Relaxed crystal structures

LiGdMgN2 (P2/m), relaxed in r2SCAN:
{"group": "P2/m", "cell": {"a": 6.105, "b": 3.516, "c": 5.795, "beta": 90.51}, "sites": [["Gd", "1a", 0, 0, 0], ["Gd", "1e", 0.5, 0.5, 0], ["N", "2m", 0.3402, 0, 0.2489], ["N", "2n", 0.8319, 0.5, 0.2433], ["Mg", "2m", 0.3178, 0, 0.6119], ["Li", "2n", 0.8466, 0.5, 0.637]]}

CsRbGd2O4 (Pmmn), relaxed in r2SCAN:
{"group": "Pmmn", "origin": 2, "cell": {"a": 3.567, "b": 13.386, "c": 6.168}, "sites": [["Cs", "2b", 0.25, 0.75, 0.9183], ["Rb", "2a", 0.25, 0.25, 0.5827], ["Gd", "4e", 0.25, 0, 0.2515], ["O", "4e", 0.25, 0.0844, 0.9121], ["O", "4e", 0.25, 0.9122, 0.5789]]}

CsGdO2 (R-3m), relaxed in HSE06:
{"group": "R-3m", "cell": {"a": 3.589, "c": 20.582}, "sites": [["Cs", "3a", 0, 0, 0], ["Gd", "3b", 0, 0, 0.5], ["O", "6c", 0, 0, 0.2221]]}

Rb2GdLuO4 (P2/m), relaxed in HSE06:
{"group": "P2/m", "cell": {"a": 6.031, "b": 3.481, "c": 6.811, "beta": 107.17}, "sites": [["Gd", "1a", 0, 0, 0], ["Lu", "1e", 0.5, 0.5, 0], ["Rb", "1f", 0, 0.5, 0.5], ["Rb", "1g", 0.5, 0, 0.5], ["O", "2m", 0.7181, 0, 0.175], ["O", "2n", 0.2328, 0.5, 0.1759]]}

Rb2GdScO4 (P2/m), relaxed in HSE06:
{"group": "P2/m", "cell": {"a": 5.887, "b": 3.404, "c": 6.754, "beta": 106.87}, "sites": [["Gd", "1a", 0, 0, 0], ["Sc", "1e", 0.5, 0.5, 0], ["Rb", "1f", 0, 0.5, 0.5], ["Rb", "1g", 0.5, 0, 0.5], ["O", "2m", 0.7091, 0, 0.1709], ["O", "2n", 0.2431, 0.5, 0.1731]]}

Rb2GdScO4 (P2/c), relaxed in HSE06:
{"group": "P2/c", "cell": {"a": 6.763, "b": 6.813, "c": 5.872, "beta": 106.97}, "sites": [["Gd", "2e", 0, 0.1316, 0.25], ["Sc", "2e", 0, 0.6214, 0.25], ["Rb", "2f", 0.5, 0.871, 0.25], ["Rb", "2f", 0.5, 0.3798, 0.25], ["O", "4g", 0.1756, 0.8601, 0.4629], ["O", "4g", 0.1683, 0.3877, 0.4839]]}

Rb2GdScO4 (P2/c), relaxed in r2SCAN:
{"group": "P2/c", "cell": {"a": 6.765, "b": 6.808, "c": 5.867, "beta": 106.97}, "sites": [["Gd", "2e", 0, 0.1314, 0.25], ["Sc", "2e", 0, 0.6214, 0.25], ["Rb", "2f", 0.5, 0.8713, 0.25], ["Rb", "2f", 0.5, 0.3797, 0.25], ["O", "4g", 0.1764, 0.8601, 0.4632], ["O", "4g", 0.1691, 0.3875, 0.4841]]}

Rb2GdScO4 (Pbcm), relaxed in r2SCAN:
{"group": "Pbcm", "cell": {"a": 6.805, "b": 5.863, "c": 12.922}, "sites": [["Gd", "4c", 0.1314, 0.25, 0], ["Sc", "4c", 0.6213, 0.25, 0], ["Rb", "4d", 0.8713, 0.0801, 0.25], ["Rb", "4d", 0.3796, 0.0845, 0.25], ["O", "8e", 0.86, 0.4036, 0.0885], ["O", "8e", 0.3876, 0.4275, 0.0846]]}

Rb2GdScO4 (Pc), relaxed in r2SCAN:
{"group": "Pn", "cell": {"a": 8.571, "b": 6.401, "c": 6.158, "beta": 89.84}, "sites": [["Gd", "2a", 0.128, 0.8041, 0], ["Sc", "2a", 0.876, 0.696, 0.5022], ["Rb", "2a", 0.1239, 0.2027, 0.4859], ["Rb", "2a", 0.8799, 0.3108, 0.9839], ["O", "2a", 0.0671, 0.7807, 0.3406], ["O", "2a", 0.9225, 0.7197, 0.816], ["O", "2a", 0.1895, 0.1282, 0.9397], ["O", "2a", 0.8271, 0.3986, 0.4395]]}
